Relaxed structures: R32 Ni3Se2(10-11) on P-6m2 TaN(10-10)

1 cell of Ni3Se2(10-11) on 2 of TaN(10-10), with [01-1-1] along [1-213]; the film is strained by −1.7% and −2.2% in the plane and +2.0% along its normal. The learned potential PET-MAD placed the film on the substrate, for up to three pairs of terminations. DFT then relaxed up to 6 Å on each side of the interface, with the rest of the substrate held and the rest of the film rigid, and the same atoms of each slab alone.

The interface (10 N, 9 Ni, 6 Se and 10 Ta atoms), relaxed in r2SCAN+rVV10:
35
Lattice="2.8808 2.9305 0 -2.8808 2.9305 0 0 0 38.4" pbc="T T F"
Ta 0.001 0.002 7.309
Ta 0.001 2.932 7.309
N -1.442 1.467 8.143
N 1.439 1.467 8.143
Ta 0.002 1.466 9.827
Ta 0.002 4.396 9.827
N -1.443 2.929 10.678
N 1.438 2.929 10.678
Ta 0 0 12.36
Ta 0 2.93 12.36
N -1.44 1.465 13.206
N 1.44 1.465 13.206
Ta 0.006 1.472 14.904
Ta 0.005 4.403 14.904
N -1.434 2.931 15.74
N 1.45 2.945 15.745
Ta -2.87 2.931 17.476
Ta 0.007 2.935 17.468
N -1.434 4.393 18.047
N -1.419 1.496 18.161
Ni -1.218 1.877 20.13
Se 2.392 2.643 20.429
Ni 0.984 1.154 21.424
Se -0.431 2.605 22.495
Ni 0.257 4.836 22.489
Ni -1.223 1.915 24.623
Se 2.324 2.623 24.572
Ni 0.924 1.149 25.674
Ni 0.197 4.846 26.734
Se -0.463 2.623 26.778
Se 2.24 2.609 28.814
Ni -1.236 1.939 28.853
Ni 0.834 1.112 29.962
Ni 0.158 4.676 30.817
Se -0.606 2.551 31.153

The strained slab of R32 Ni3Se2(10-11) alone (9 Ni and 6 Se atoms), relaxed in r2SCAN+rVV10:
15
Lattice="2.8808 2.9305 0 -2.8808 2.9305 0 0 0 24" pbc="T T F"
Se 2.56 2.609 6.54
Ni -1.072 1.827 6.842
Ni 1.118 1.172 7.713
Ni 0.325 4.918 8.803
Se -0.286 2.669 8.862
Ni -1.133 1.984 10.941
Se 2.416 2.686 10.895
Ni 1.017 1.211 12.003
Se -0.369 2.685 13.107
Ni 0.29 4.908 13.063
Se 2.333 2.671 15.143
Ni -1.142 2.001 15.182
Ni 0.928 1.174 16.291
Ni 0.252 4.737 17.147
Se -0.512 2.613 17.482
